Relaxed crystal structures

VO(OH) (Pnma), relaxed in r2SCAN+U:
{"group": "Pnma", "cell": {"a": 9.863, "b": 3.086, "c": 4.621}, "sites": [["V", "4c", 0.1462, 0.25, 0.0521], ["O", "4c", 0.2978, 0.25, 0.7945], ["O", "4c", 0.4449, 0.25, 0.3069], ["H", "4c", 0.415, 0.25, 0.1048]]}

VOF (P212121), relaxed in r2SCAN+U:
{"group": "P2_12_12_1", "cell": {"a": 4.87, "b": 4.955, "c": 4.987}, "sites": [["V", "4a", 0.012, 0.0249, 0.483], ["O", "4a", 0.1514, 0.8403, 0.1482], ["F", "4a", 0.1552, 0.6652, 0.6491]]}
